Relaxed point defects in YMgNaGe2Se6 (P312)

Each is one defect in a periodic cell, named by the atoms that it adds and removes. Nearby atoms may have rearranged, and its site needn't be the most stable one. Unless it was free, the lattice is the bulk crystal's, which may come from another functional.

Y in place of one Ge atom (Ge9Mg5Na5Se30Y6, charge -2, atomic moments summing to 0.6 μB), relaxed in r2SCAN+rVV10:
55
Lattice="-3.3656 -5.8294 7.4853 -10.0968 5.8294 0 -10.0968 -5.8294 -7.4853" pbc="T T T"
Y -10.092 -5.868 -6.456
Se -11.402 -3.672 -5.591
Se -17.632 0.117 -5.621
Se -14.552 -1.942 -5.488
Ge -13.433 0.051 -4.893
Mg -13.459 -3.878 -3.795
Mg -6.736 -3.881 -3.793
Y -10.097 -2.014 -3.81
Y -16.885 -1.893 -3.831
Y -13.412 -7.749 -3.738
Mg -20.173 -3.868 -3.723
Ge -10.098 -5.82 -3.434
Ge -16.791 -5.8 -2.549
Ge -6.767 -0.05 -2.498
Ge -13.472 -0.008 -2.515
Se -12.291 -5.686 -2.229
Se -8.911 -3.972 -2.237
Se -19.133 -1.908 -2.221
Se -15.628 -3.817 -2.02
Se -12.34 -1.998 -1.97
Se -15.763 0.028 -1.97
Se -12.158 -9.527 -1.874
Se -15.709 -7.806 -1.937
Se -19.065 -5.774 -1.906
Se -5.678 -2.058 -1.915
Se -9.06 -0.039 -1.943
Se -12.302 1.939 -1.856
Na -16.932 -9.566 0.044
Na -13.387 -3.953 -0.048
Na -6.909 -3.952 -0.013
Na -19.916 -3.687 -0.048
Na -10.193 1.669 0.1
Se -11.179 -7.796 1.911
Se -4.472 0.021 1.908
Se -7.921 1.907 1.921
Se -11.329 3.566 1.935
Se -14.506 -5.67 2.037
Se -17.903 -3.763 2.047
Se -7.805 -5.782 2.085
Se -11.275 -3.852 2.068
Se -7.881 -2.045 2.07
Se -4.642 -3.97 2.173
Se -14.525 -1.999 2.205
Se -11.25 -0.034 2.211
Ge -10.106 -5.829 2.607
Ge -6.733 -0.026 2.555
Ge -13.503 -0.002 2.964
Mg -13.465 -3.9 3.871
Mg -6.76 -3.877 3.863
Y -10.118 -1.958 3.916
Y -16.803 -1.908 3.914
Ge -13.441 0.047 5.394
Se -8.956 -3.923 5.607
Se -5.807 -5.75 5.696
Se -12.312 -2.148 5.698

Y in place of one Ge atom (Ge9Mg5Na5Se30Y6, charge +2, atomic moments summing to 0.6 μB), relaxed in r2SCAN+rVV10:
55
Lattice="-3.3656 -5.8294 7.4853 -10.0968 5.8294 0 -10.0968 -5.8294 -7.4853" pbc="T T T"
Na -13.705 -3.742 -7.445
Y -10.134 -5.66 -6.952
Se -11.523 -3.814 -5.625
Se -14.712 -1.835 -5.591
Se -17.879 0.182 -5.368
Se -10.981 -7.54 -4.942
Y -10.145 -2.012 -4.075
Mg -6.431 -3.805 -3.891
Mg -13.538 -3.864 -3.826
Y -13.571 -7.766 -3.659
Y -16.805 -1.897 -3.693
Mg -20.022 -3.965 -3.596
Ge -10.348 -6.274 -2.937
Se -8.983 -4.316 -2.775
Ge -6.773 -0.075 -2.551
Ge -13.379 -0.017 -2.614
Ge -16.83 -5.814 -2.534
Se -12.296 -2.055 -2.121
Se -9.075 -0.17 -2.056
Se -12.418 -5.77 -1.994
Se -15.621 -3.861 -1.973
Se -15.66 0.101 -2.011
Se -12.175 1.917 -1.954
Se -15.79 -7.849 -1.917
Se -19.095 -5.844 -1.865
Se -19.068 -2.054 -1.931
Se -5.645 -2.062 -1.94
Se -12.379 -9.699 -1.701
Na -6.986 -3.938 -0.093
Na -13.38 -3.722 -0.024
Na -9.988 1.613 -0.023
Na -19.949 -3.899 0.069
Se -14.528 -5.723 1.806
Se -11.086 -7.812 1.878
Se -17.793 -3.706 1.945
Se -4.589 -3.845 1.994
Se -7.943 -1.979 2.013
Se -4.485 0.008 1.966
Se -7.914 1.986 2.004
Se -7.732 -5.74 2.096
Se -11.283 -3.853 2.063
Se -14.518 -1.996 2.066
Se -11.164 0.146 2.137
Ge -16.788 -5.774 2.49
Ge -13.482 0.049 2.539
Ge -10.053 -5.819 2.57
Ge -6.766 -0.004 2.57
Mg -13.49 -4.073 3.714
Mg -6.865 -3.762 3.767
Y -16.749 -1.9 3.894
Y -10.156 -1.949 3.861
Ge -13.457 0.025 4.909
Se -9.013 -3.915 5.565
Se -5.558 -5.844 5.836
Se -12.326 -1.837 5.854

Y in place of one Se atom (Ge10Mg5Na5Se29Y6, charge +1), loosely relaxed in r2SCAN+rVV10:
55
Lattice="-3.3656 -5.8294 7.4853 -10.0968 5.8294 0 -10.0968 -5.8294 -7.4853" pbc="T T T"
Se -14.76 -1.785 -5.621
Ge -9.715 -5.889 -5.451
Se -11.195 -3.867 -5.436
Ge -13.547 0.149 -4.919
Mg -13.32 -4.1 -3.692
Mg -20.347 -3.72 -3.696
Y -10.187 -1.976 -3.676
Y -16.7 -2.108 -3.455
Mg -6.643 -3.558 -3.405
Ge -16.83 -5.868 -3.174
Ge -9.916 -5.847 -2.985
Ge -13.553 -0.018 -2.537
Ge -6.867 0.038 -2.252
Se -15.792 -7.777 -2.14
Se -12.138 -5.855 -2.083
Se -15.531 -4.079 -2.058
Se -19.155 -5.756 -1.988
Se -8.904 -3.886 -2.023
Se -19.052 -2 -2.014
Se -12.477 -2.029 -1.97
Se -15.837 0.121 -1.952
Se -12.327 -9.579 -1.86
Se -12.364 1.92 -1.891
Se -9.167 0.014 -1.778
Se -5.575 -1.849 -1.64
Y -20.327 -7.551 0.004
Na -13.414 -4.026 -0.004
Na -20.195 -3.455 0.036
Na -16.618 -9.575 0.087
Na -6.922 -3.981 0.109
Na -10.306 1.984 0.117
Ge -6.814 0.004 1.648
Se -4.53 -3.926 1.946
Se -7.993 2.511 1.949
Se -14.63 -5.764 2.016
Se -4.336 0.103 1.987
Se -11.266 3.876 1.996
Se -18.156 -3.727 2.122
Se -14.557 -2.035 2.134
Se -11.168 0.074 2.056
Se -11.209 -7.774 2.202
Se -7.858 -5.823 2.193
Se -11.419 -3.926 2.168
Se -7.917 -2.287 2.157
Ge -13.459 -0.005 2.645
Ge -10.118 -5.772 2.832
Y -10.093 -1.931 3.679
Y -3.397 -1.875 3.681
Mg -13.569 -3.996 3.847
Mg -6.582 -3.889 3.753
Y -16.81 -1.886 3.918
Ge -13.476 0.137 5.032
Se -12.414 -1.954 5.632
Se -5.652 -5.735 5.657
Se -9.09 -3.751 5.847

Y in place of one Se atom (Ge10Mg5Na5Se29Y6, charge +3), loosely relaxed in r2SCAN+rVV10:
55
Lattice="-3.3656 -5.8294 7.4853 -10.0968 5.8294 0 -10.0968 -5.8294 -7.4853" pbc="T T T"
Se -11.171 -3.944 -5.556
Se -14.82 -1.832 -5.621
Ge -9.701 -5.949 -5.463
Mg -13.269 -4.098 -3.751
Mg -20.425 -3.72 -3.766
Y -10.183 -1.989 -3.794
Mg -6.656 -3.572 -3.513
Y -16.703 -2.155 -3.411
Ge -9.928 -5.841 -3.019
Ge -13.572 -0.024 -2.628
Ge -16.82 -5.859 -2.456
Ge -6.875 0 -2.392
Se -12.157 -5.859 -2.132
Se -8.907 -3.885 -2.098
Se -19.097 -2.055 -2.105
Se -12.493 -2.045 -2.088
Se -15.711 -7.853 -1.961
Se -15.853 0.11 -2.024
Se -12.385 1.925 -2.026
Se -12.342 -9.609 -1.893
Se -9.17 0.01 -1.907
Se -19.16 -5.816 -1.822
Se -15.506 -4.011 -1.812
Se -5.569 -1.857 -1.763
Na -13.233 -4.024 -0.023
Na -6.843 -3.882 0.014
Na -20.234 -3.502 -0.012
Na -10.422 1.862 0.014
Y -6.885 3.894 0.016
Na -16.682 -9.656 0.079
Se -14.663 -5.812 1.876
Se -11.273 3.844 1.906
Se -4.561 -3.909 1.976
Se -18.178 -3.74 2.01
Se -14.555 -2.037 2.03
Se -7.835 -1.967 2.022
Se -4.482 0.102 1.958
Se -7.951 2.027 1.974
Se -11.21 -7.744 2.073
Se -7.844 -5.653 2.116
Se -11.361 -3.861 2.095
Se -11.201 0.076 2.081
Ge -16.928 -5.68 2.483
Ge -13.503 -0.025 2.637
Ge -6.73 0.023 2.612
Ge -10.112 -5.758 2.71
Mg -13.6 -4.03 3.713
Y -10.121 -1.922 3.667
Y -3.364 -1.92 3.678
Mg -6.619 -3.85 3.769
Y -16.829 -1.87 3.773
Ge -13.525 0.11 5.022
Se -5.697 -5.776 5.626
Se -12.394 -1.954 5.626
Se -9.062 -3.786 5.72

Y in place of one Se atom (Ge10Mg5Na5Se29Y6, charge +5), loosely relaxed in r2SCAN+rVV10:
55
Lattice="-3.3656 -5.8294 7.4853 -10.0968 5.8294 0 -10.0968 -5.8294 -7.4853" pbc="T T T"
Na -13.088 -3.821 -7.216
Se -14.773 -1.834 -5.631
Ge -19.593 -0.878 -5.53
Se -10.737 -4.472 -5.004
Y -10.105 -1.861 -3.799
Y -13.457 -7.733 -3.699
Y -16.712 -2.019 -3.555
Mg -6.624 -3.543 -3.495
Mg -13.708 -4.041 -3.347
Se -19.373 -1.55 -2.954
Ge -10.379 -5.217 -2.729
Ge -13.567 0.019 -2.66
Ge -16.874 -5.828 -2.415
Ge -6.824 0.003 -2.412
Se -12.487 -2.023 -2.141
Se -15.868 0.128 -2.042
Se -12.352 1.914 -2
Se -12.203 -9.617 -1.92
Se -15.702 -7.783 -1.872
Se -19.21 -5.757 -1.879
Se -9.125 0.056 -1.941
Se -12.419 -5.791 -1.774
Se -8.946 -3.65 -1.846
Se -15.847 -3.825 -1.668
Se -5.58 -1.86 -1.704
Na -19.804 -3.08 -0.266
Na -10.344 1.733 -0.031
Y -6.797 3.85 -0.037
Na -6.669 -3.945 0.102
Na -13.423 -3.707 0.083
Se -11.476 3.683 1.703
Se -14.653 -5.835 1.817
Se -11.239 -0.113 1.945
Se -11.348 -3.901 2.047
Se -18.137 -3.695 2.035
Se -7.76 -1.979 2.027
Se -7.932 1.999 1.964
Se -11.151 -7.806 2.057
Se -7.805 -5.666 2.146
Se -4.519 -3.878 2.08
Se -14.633 -2.004 2.082
Se -4.42 0.212 2.139
Ge -16.908 -5.645 2.456
Ge -10.085 -5.776 2.687
Ge -13.493 -0.044 2.657
Ge -6.71 0.011 2.662
Mg -10.481 1.896 3.48
Y -10.08 -2 3.636
Mg -13.59 -4.002 3.682
Mg -6.602 -3.839 3.846
Y -16.829 -1.84 3.888
Ge -13.455 0.102 5.042
Se -12.36 -1.976 5.643
Se -5.612 -5.718 5.7
Se -8.961 -3.821 5.708

Y in place of one Se atom (Ge10Mg5Na5Se29Y6, charge +2, atomic moments summing to 0.6 μB), loosely relaxed in r2SCAN+rVV10:
55
Lattice="-3.3656 -5.8294 7.4853 -10.0968 5.8294 0 -10.0968 -5.8294 -7.4853" pbc="T T T"
Y -16.995 -1.844 -7.449
Se -14.785 -1.837 -5.623
Ge -9.708 -5.932 -5.491
Se -11.18 -3.912 -5.514
Mg -20.406 -3.702 -3.75
Y -10.184 -1.987 -3.762
Mg -13.296 -4.101 -3.733
Mg -6.653 -3.57 -3.495
Y -16.717 -2.156 -3.451
Ge -9.918 -5.851 -3.031
Ge -16.836 -5.867 -2.702
Ge -13.571 -0.029 -2.616
Ge -6.865 0.012 -2.356
Se -12.143 -5.86 -2.127
Se -8.903 -3.892 -2.089
Se -19.084 -2.037 -2.07
Se -12.491 -2.044 -2.058
Se -15.742 -7.833 -2.005
Se -15.856 0.104 -2.026
Se -12.383 1.913 -1.986
Se -12.347 -9.603 -1.886
Se -19.158 -5.789 -1.878
Se -15.529 -4.046 -1.89
Se -9.163 0.006 -1.867
Se -5.568 -1.863 -1.74
Na -13.279 -4.038 -0.027
Na -6.858 -3.929 0.034
Na -20.234 -3.516 -0.006
Na -10.378 1.911 0.047
Na -16.668 -9.648 0.086
Se -14.644 -5.794 1.917
Se -11.289 3.862 1.928
Se -4.552 -3.923 1.968
Se -18.168 -3.746 2.029
Se -4.404 0.098 1.964
Se -8.001 2.278 1.95
Se -11.21 -7.755 2.103
Se -7.846 -5.735 2.129
Se -11.385 -3.885 2.116
Se -7.873 -2.172 2.083
Se -14.544 -2.04 2.055
Se -11.174 0.078 2.079
Ge -6.791 0.011 2.306
Ge -16.919 -5.693 2.493
Ge -13.478 -0.02 2.633
Ge -10.112 -5.765 2.739
Y -10.101 -1.938 3.676
Y -3.386 -1.898 3.675
Mg -13.582 -4.019 3.76
Mg -6.615 -3.88 3.782
Y -16.818 -1.891 3.804
Ge -13.508 0.11 5.017
Se -5.683 -5.778 5.629
Se -12.405 -1.965 5.612
Se -9.083 -3.779 5.774

Y in place of one Se atom (Ge10Mg5Na5Se29Y6, charge +4, atomic moments summing to 0.6 μB), loosely relaxed in r2SCAN+rVV10:
55
Lattice="-3.3656 -5.8294 7.4853 -10.0968 5.8294 0 -10.0968 -5.8294 -7.4853" pbc="T T T"
Na -13.355 -3.903 -7.452
Se -14.794 -1.85 -5.609
Se -11.304 -3.844 -5.544
Ge -10.079 -5.853 -5.197
Y -10.183 -1.93 -3.758
Mg -13.374 -4.037 -3.693
Mg -6.62 -3.588 -3.518
Y -16.704 -2.139 -3.439
Ge -9.975 -5.806 -2.746
Ge -13.559 -0.012 -2.625
Ge -16.838 -5.864 -2.474
Ge -6.84 -0.05 -2.449
Se -19.112 -2.048 -2.108
Se -12.49 -2.03 -2.061
Se -15.741 -7.859 -1.953
Se -12.232 -5.824 -2.033
Se -8.908 -3.847 -2.034
Se -15.85 0.106 -2.036
Se -12.364 1.928 -2.021
Se -12.315 -9.601 -1.897
Se -19.169 -5.825 -1.855
Se -9.119 0.019 -1.897
Se -15.559 -3.994 -1.807
Se -5.541 -1.881 -1.767
Y -6.719 3.727 -0.097
Na -13.307 -3.911 0.021
Na -6.766 -3.901 0.027
Na -20.205 -3.56 -0.004
Na -10.356 1.882 -0.022
Se -14.637 -5.808 1.876
Se -11.357 3.852 1.852
Se -4.536 -3.893 1.986
Se -18.145 -3.751 1.998
Se -14.526 -2.028 2.032
Se -7.819 -1.967 1.967
Se -11.182 0.099 2.025
Se -4.485 0.116 1.992
Se -7.952 2.052 1.954
Se -11.219 -7.808 2.082
Se -7.829 -5.693 2.069
Se -11.35 -3.904 2.067
Ge -16.9 -5.685 2.484
Ge -13.472 -0.014 2.62
Ge -6.746 0.022 2.595
Ge -10.097 -5.807 2.655
Y -10.111 -1.926 3.584
Mg -13.57 -4.016 3.719
Mg -6.62 -3.873 3.742
Y -3.405 -1.91 3.73
Mg -10.355 2.106 3.683
Y -16.802 -1.878 3.763
Ge -13.478 0.108 5.005
Se -5.645 -5.795 5.608
Se -8.955 -3.844 5.571
Se -12.332 -1.951 5.631

Mg in place of one Ge atom (Ge9Mg6Na5Se30Y5, charge -2), relaxed in r2SCAN+rVV10:
55
Lattice="-3.3656 -5.8294 7.4853 -10.0968 5.8294 0 -10.0968 -5.8294 -7.4853" pbc="T T T"
Mg -10.071 -5.84 -5.669
Se -17.682 0.083 -5.576
Se -11.37 -3.717 -5.528
Se -14.551 -1.987 -5.477
Ge -13.441 0.011 -4.909
Y -13.391 -7.741 -3.806
Mg -13.41 -3.908 -3.78
Mg -6.777 -3.919 -3.782
Mg -20.182 -3.836 -3.766
Y -10.099 -2.035 -3.777
Y -16.9 -1.881 -3.805
Ge -10.093 -5.847 -3.058
Ge -16.795 -5.811 -2.599
Ge -13.461 -0.018 -2.533
Se -12.381 -5.779 -2.084
Se -8.898 -3.891 -2.071
Se -19.097 -2.019 -2.063
Se -15.718 -7.834 -2.029
Se -19.085 -5.796 -2.002
Se -15.624 -3.847 -2.04
Se -5.638 -2.006 -1.956
Se -15.746 0.037 -1.958
Se -9.047 0.049 -1.972
Se -12.276 -9.691 -1.94
Se -12.331 -1.995 -1.93
Se -12.301 1.966 -1.937
Na -13.448 -3.976 -0.056
Na -16.816 -9.59 0.022
Na -20.037 -3.851 -0.023
Na -6.85 -3.911 -0.036
Na -10.166 1.87 0.03
Se -11.184 -7.823 1.929
Se -4.453 0.025 1.877
Se -7.914 1.94 1.904
Se -7.814 -5.775 2.029
Se -14.512 -5.722 2.026
Se -11.286 -3.86 1.996
Se -4.637 -3.904 1.991
Se -17.926 -3.814 2.008
Se -14.578 -2.016 2.01
Se -7.87 -2.011 1.982
Se -11.205 -0.037 1.993
Se -11.28 3.63 1.956
Ge -6.721 0.001 2.51
Ge -10.117 -5.834 2.568
Ge -13.496 0.003 2.565
Mg -13.482 -3.89 3.777
Mg -6.747 -3.87 3.769
Y -16.826 -1.929 3.802
Y -10.108 -1.944 3.775
Ge -10.126 -5.841 4.946
Ge -13.462 0.031 4.942
Se -8.932 -3.88 5.532
Se -12.379 -1.992 5.546
Se -5.65 -5.772 5.577

Mg in place of one Ge atom (Ge9Mg6Na5Se30Y5, charge -4), relaxed in r2SCAN+rVV10:
55
Lattice="-3.3656 -5.8294 7.4853 -10.0968 5.8294 0 -10.0968 -5.8294 -7.4853" pbc="T T T"
Mg -10.086 -5.831 -6.123
Se -11.371 -3.719 -5.578
Se -17.708 0.108 -5.614
Se -14.536 -1.961 -5.516
Ge -13.447 0.047 -4.918
Y -16.905 -1.882 -3.88
Y -13.355 -7.764 -3.778
Mg -13.428 -3.905 -3.83
Mg -6.792 -3.902 -3.824
Mg -20.205 -3.82 -3.763
Y -10.111 -2.047 -3.822
Ge -10.106 -5.82 -3.313
Ge -16.781 -5.816 -2.565
Ge -13.478 0.002 -2.537
Se -12.362 -5.676 -2.171
Se -8.909 -3.911 -2.16
Se -19.056 -1.94 -2.166
Se -15.628 -3.814 -2.072
Se -12.124 -9.493 -1.983
Se -15.692 -7.809 -1.956
Se -5.703 -2.074 -1.999
Se -12.352 -1.992 -1.984
Se -15.773 0.02 -1.994
Se -9.062 -0.046 -1.983
Se -19.049 -5.786 -1.927
Se -12.324 1.948 -1.871
Na -20.038 -3.751 -0.074
Na -16.856 -9.635 0.003
Na -13.462 -3.902 -0.04
Na -6.8 -3.925 -0.002
Na -10.174 1.758 0.078
Se -11.212 -7.8 1.888
Se -4.462 0.021 1.883
Se -7.909 1.904 1.9
Se -11.266 3.669 1.902
Se -7.826 -5.798 1.995
Se -14.513 -5.686 2.031
Se -11.271 -3.854 1.987
Se -17.946 -3.793 1.997
Se -7.862 -2.047 2.024
Se -4.602 -3.992 2.254
Se -14.498 -1.958 2.272
Se -11.27 0.004 2.258
Ge -10.116 -5.825 2.549
Ge -6.72 -0.032 2.537
Ge -13.476 0.01 3.331
Mg -13.462 -3.88 3.837
Mg -6.74 -3.896 3.823
Y -16.799 -1.906 3.844
Y -10.13 -1.937 3.856
Ge -10.135 -5.87 4.936
Se -8.946 -3.92 5.547
Se -5.898 -5.764 5.558
Se -12.262 -2.239 5.566
Ge -13.441 0.021 5.937

Mg in place of one Ge atom (Ge9Mg6Na5Se30Y5, charge -1, atomic moments summing to 0.6 μB), relaxed in r2SCAN+rVV10:
55
Lattice="-3.3656 -5.8294 7.4853 -10.0968 5.8294 0 -10.0968 -5.8294 -7.4853" pbc="T T T"
Mg -10.072 -5.859 -5.781
Se -14.55 -1.971 -5.522
Se -17.729 0.101 -5.52
Se -11.364 -3.787 -5.443
Ge -13.445 0.026 -4.926
Mg -13.461 -3.873 -3.78
Mg -6.729 -3.896 -3.792
Y -10.114 -1.98 -3.808
Y -16.859 -1.891 -3.84
Ge -10.116 -5.822 -2.908
Ge -16.798 -5.815 -2.597
Ge -13.463 -0.007 -2.548
Se -12.369 -5.783 -2.093
Se -8.923 -3.905 -2.099
Se -19.115 -1.976 -2.112
Se -12.277 -9.695 -1.953
Se -15.699 -7.822 -2.011
Se -19.088 -5.773 -1.996
Se -15.636 -3.844 -2.027
Se -12.34 -1.994 -1.961
Se -5.65 -2.022 -1.956
Se -15.75 0.036 -1.976
Se -9.044 0.028 -1.962
Se -12.296 1.962 -1.939
Na -16.789 -9.605 0.024
Na -20.083 -3.858 -0.016
Na -13.448 -3.91 -0.038
Na -6.827 -3.924 -0.023
Na -10.165 1.873 0.032
Se -11.189 -7.824 1.934
Se -4.45 0.041 1.899
Se -7.917 1.937 1.911
Se -7.813 -5.777 2.027
Se -14.519 -5.718 1.992
Se -11.286 -3.866 2.003
Se -4.626 -3.914 1.979
Se -17.935 -3.806 1.987
Se -14.578 -2.02 2.01
Se -7.859 -2.019 1.989
Se -11.195 -0.048 1.985
Se -11.247 3.651 2.007
Ge -6.724 -0.004 2.512
Ge -10.112 -5.834 2.575
Ge -13.484 -0.009 2.559
Y -3.324 -1.946 3.653
Mg -10.095 1.935 3.704
Mg -13.479 -3.89 3.78
Mg -6.74 -3.875 3.773
Y -10.098 -1.956 3.785
Y -16.822 -1.927 3.803
Ge -13.456 0.016 4.935
Ge -10.121 -5.843 4.953
Se -8.919 -3.888 5.544
Se -5.639 -5.769 5.581
Se -12.37 -1.996 5.56

Mg in place of one Ge atom (Ge9Mg6Na5Se30Y5, charge -3, atomic moments summing to 0.6 μB), loosely relaxed in r2SCAN+rVV10:
55
Lattice="-3.3656 -5.8294 7.4853 -10.0968 5.8294 0 -10.0968 -5.8294 -7.4853" pbc="T T T"
Mg -10.082 -5.84 -6.131
Se -11.368 -3.728 -5.563
Se -17.705 0.108 -5.613
Se -14.549 -1.964 -5.501
Ge -13.444 0.032 -4.915
Y -16.913 -1.882 -3.861
Y -13.37 -7.733 -3.781
Mg -13.421 -3.908 -3.81
Mg -6.796 -3.905 -3.819
Y -10.108 -2.039 -3.818
Mg -20.198 -3.818 -3.74
Ge -10.1 -5.822 -3.279
Ge -16.783 -5.814 -2.559
Ge -13.477 -0.011 -2.538
Ge -6.77 -0.036 -2.533
Se -8.893 -3.897 -2.154
Se -12.364 -5.698 -2.15
Se -15.628 -3.822 -2.059
Se -19.075 -1.968 -2.139
Se -15.691 -7.815 -1.966
Se -12.343 -1.994 -1.97
Se -5.681 -2.049 -1.966
Se -15.767 0.025 -1.988
Se -9.06 -0.021 -1.974
Se -12.15 -9.517 -1.919
Se -19.054 -5.796 -1.92
Se -12.321 1.944 -1.886
Na -16.844 -9.6 0.033
Na -13.441 -3.916 -0.04
Na -6.843 -3.925 -0.017
Na -20.002 -3.758 -0.043
Na -10.202 1.745 0.082
Se -11.2 -7.793 1.895
Se -4.472 0.014 1.882
Se -7.927 1.906 1.909
Se -11.278 3.655 1.921
Se -7.814 -5.787 2.032
Se -14.514 -5.688 2.03
Se -17.925 -3.793 2.008
Se -11.271 -3.85 2.019
Se -7.862 -2.041 2.04
Se -4.614 -3.977 2.201
Se -14.507 -1.978 2.223
Se -11.256 0.001 2.23
Ge -6.727 -0.018 2.547
Ge -10.111 -5.827 2.57
Ge -13.487 0.005 3.094
Mg -13.47 -3.883 3.839
Mg -6.731 -3.887 3.836
Y -16.819 -1.92 3.854
Y -10.106 -1.95 3.874
Se -5.848 -5.76 5.625
Se -8.938 -3.922 5.573
Se -12.301 -2.191 5.622
Ge -13.448 0.031 5.577

Mg in place of one Se atom (Ge10Mg6Na5Se29Y5, charge +2), loosely relaxed in r2SCAN+rVV10:
55
Lattice="-3.3656 -5.8294 7.4853 -10.0968 5.8294 0 -10.0968 -5.8294 -7.4853" pbc="T T T"
Se -14.909 -1.787 -5.724
Se -11.285 -3.9 -5.475
Ge -9.75 -5.86 -5.438
Mg -20.375 -3.738 -3.761
Y -10.197 -1.97 -3.769
Mg -13.337 -4.096 -3.693
Mg -6.671 -3.573 -3.518
Y -16.769 -2.119 -3.525
Ge -9.988 -5.825 -2.989
Ge -13.587 -0.027 -2.657
Ge -16.851 -5.849 -2.519
Ge -6.844 0.007 -2.416
Se -12.21 -5.851 -2.069
Se -8.929 -3.868 -2.073
Se -19.099 -2.03 -2.095
Se -12.504 -2.027 -2.059
Se -15.873 0.107 -2.057
Se -15.717 -7.823 -1.964
Se -12.389 1.904 -2.004
Se -12.31 -9.607 -1.88
Se -19.155 -5.829 -1.854
Se -15.559 -3.961 -1.884
Se -9.139 0.03 -1.9
Se -5.574 -1.871 -1.77
Na -13.314 -3.988 -0.003
Na -6.843 -3.907 0.02
Na -20.184 -3.642 -0.007
Na -10.349 1.937 0.023
Na -16.721 -9.639 0.084
Se -14.671 -5.79 1.906
Se -7.897 2.058 1.864
Se -4.567 -3.94 2.029
Se -18.148 -3.711 2.026
Se -7.831 -1.97 2.006
Se -4.467 0.089 1.964
Se -11.267 3.859 1.95
Se -11.228 -7.783 2.055
Se -7.835 -5.684 2.121
Se -11.351 -3.88 2.081
Se -14.529 -2.039 2.082
Se -11.18 0.083 2.061
Ge -16.966 -5.707 2.447
Ge -6.737 0.05 2.553
Ge -10.118 -5.796 2.685
Ge -13.462 -0.028 2.694
Y -10.109 -1.927 3.685
Y -3.358 -1.926 3.698
Mg -13.569 -4.016 3.751
Mg -6.649 -3.853 3.806
Y -16.806 -1.867 3.816
Ge -13.437 0.065 5.086
Se -8.976 -3.822 5.635
Se -5.631 -5.789 5.656
Se -12.266 -1.955 5.718
Mg -10.052 -2.096 7.325

Mg in place of one Se atom (Ge10Mg6Na5Se29Y5, charge +4), relaxed in r2SCAN+rVV10:
55
Lattice="-3.3656 -5.8294 7.4853 -10.0968 5.8294 0 -10.0968 -5.8294 -7.4853" pbc="T T T"
Na -13.239 -3.817 -7.263
Se -14.859 -1.753 -5.808
Ge -19.665 -0.803 -5.513
Se -10.919 -4.444 -4.908
Y -10.123 -1.872 -3.789
Y -13.463 -7.755 -3.685
Y -16.745 -2.007 -3.709
Mg -6.615 -3.538 -3.515
Mg -13.637 -4.087 -3.362
Se -19.371 -1.552 -2.903
Ge -10.395 -5.241 -2.67
Ge -13.595 -0.002 -2.703
Ge -16.89 -5.801 -2.46
Ge -6.813 0.032 -2.403
Se -12.5 -2.024 -2.143
Se -15.9 0.116 -2.099
Se -12.371 1.873 -1.989
Se -12.171 -9.613 -1.92
Se -15.717 -7.751 -1.868
Se -19.207 -5.735 -1.9
Se -9.121 0.053 -1.937
Se -15.832 -3.783 -1.772
Se -8.942 -3.653 -1.84
Se -12.432 -5.82 -1.704
Se -5.596 -1.861 -1.705
Na -19.785 -3.195 -0.263
Na -10.281 1.789 -0.033
Na -6.671 -3.966 0.116
Na -13.474 -3.685 0.094
Se -11.496 3.666 1.73
Se -14.654 -5.832 1.835
Se -11.231 -0.107 1.937
Se -7.921 2.021 1.88
Se -18.094 -3.65 2.041
Se -7.771 -1.975 2.033
Se -11.171 -7.824 2.05
Se -11.34 -3.904 2.058
Se -4.545 -3.91 2.131
Se -14.61 -2.007 2.142
Se -4.425 0.198 2.14
Se -7.806 -5.684 2.172
Ge -16.939 -5.661 2.405
Ge -6.737 0.049 2.623
Ge -10.096 -5.796 2.696
Ge -13.461 -0.045 2.715
Mg -10.404 1.893 3.475
Mg -13.571 -3.998 3.715
Y -10.081 -1.985 3.678
Mg -6.639 -3.838 3.888
Y -16.802 -1.83 3.944
Ge -13.37 0.063 5.103
Se -5.548 -5.725 5.738
Se -8.92 -3.817 5.673
Se -12.236 -1.959 5.761
Mg -9.978 -1.963 7.24

Mg in place of one Se atom (Ge10Mg6Na5Se29Y5, charge +3, atomic moments summing to 0.6 μB), relaxed in r2SCAN+rVV10:
55
Lattice="-3.3656 -5.8294 7.4853 -10.0968 5.8294 0 -10.0968 -5.8294 -7.4853" pbc="T T T"
Na -13.425 -3.852 -7.447
Se -14.891 -1.795 -5.732
Se -11.338 -3.845 -5.548
Ge -10.099 -5.849 -5.199
Y -10.188 -1.925 -3.78
Mg -13.391 -4.057 -3.703
Mg -6.615 -3.573 -3.526
Y -16.726 -2.128 -3.538
Ge -9.985 -5.806 -2.75
Ge -13.576 -0.018 -2.67
Ge -16.859 -5.851 -2.521
Ge -6.826 -0.007 -2.429
Se -19.093 -2.032 -2.109
Se -12.501 -2.032 -2.09
Se -15.868 0.102 -2.071
Se -12.242 -5.826 -2.028
Se -8.915 -3.841 -2.046
Se -12.371 1.898 -2.002
Se -12.284 -9.609 -1.891
Se -15.737 -7.829 -1.95
Se -19.159 -5.82 -1.866
Se -15.562 -3.967 -1.877
Se -9.12 0.014 -1.906
Se -5.556 -1.875 -1.765
Na -13.335 -3.902 0.023
Na -6.768 -3.911 0.038
Na -20.161 -3.626 -0.007
Na -10.302 1.897 -0.009
Se -14.655 -5.794 1.882
Se -7.895 2.069 1.865
Se -11.339 3.826 1.883
Se -4.546 -3.927 2.032
Se -18.12 -3.71 2.01
Se -7.827 -1.969 1.981
Se -11.172 0.075 2.032
Se -4.467 0.086 1.983
Se -11.212 -7.808 2.066
Se -7.817 -5.697 2.102
Se -11.34 -3.899 2.076
Se -14.522 -2.032 2.077
Ge -16.947 -5.706 2.434
Ge -6.747 0.044 2.552
Ge -10.096 -5.807 2.674
Ge -13.448 -0.026 2.68
Mg -13.552 -4.003 3.748
Y -10.102 -1.932 3.664
Y -3.399 -1.935 3.74
Mg -10.285 2.054 3.694
Mg -6.65 -3.861 3.791
Y -16.787 -1.868 3.819
Ge -13.422 0.062 5.069
Se -8.962 -3.829 5.601
Se -5.609 -5.787 5.65
Se -12.249 -1.951 5.724
Mg -10.014 -2.127 7.297
